Relaxed surfaces of Mg3ZnN (Pm-3m)

Miller indices refer to the conventional cell with roughly a = 4.3 Å. A slab's termination, or an adsorbate's site, needn't be the most stable one. Unless it was free, the lattice is the bulk crystal's, which may come from another functional.

A (100) slab with C added as an adsorbate (CMg12N4Zn4), relaxed in RPBE with the first 10 atoms held:
21
Lattice="4.3386 4.3386 0 -4.3386 4.3386 0 0 0 20.8279" pbc="T T F"
N -2.169 2.169 5.886
N 2.169 2.169 5.886
Mg 0 2.169 5.951
Mg -2.169 4.339 5.951
Mg 2.169 4.339 5.951
Mg 0 6.508 5.951
Zn 0 0 8.079
Mg -2.169 2.169 8.079
Mg 2.169 2.169 8.079
Zn 0 4.339 8.079
Mg 0.005 2.193 10.163
Mg 0.005 6.484 10.163
N 2.173 2.222 10.252
Mg 2.2 4.339 10.253
N 2.173 6.455 10.252
Mg -2.186 4.339 10.353
Mg 2.173 2.22 12.433
Mg 2.173 6.458 12.433
Zn -4.164 4.339 12.632
Zn -0.173 4.339 12.619
C -2.169 4.339 12.677
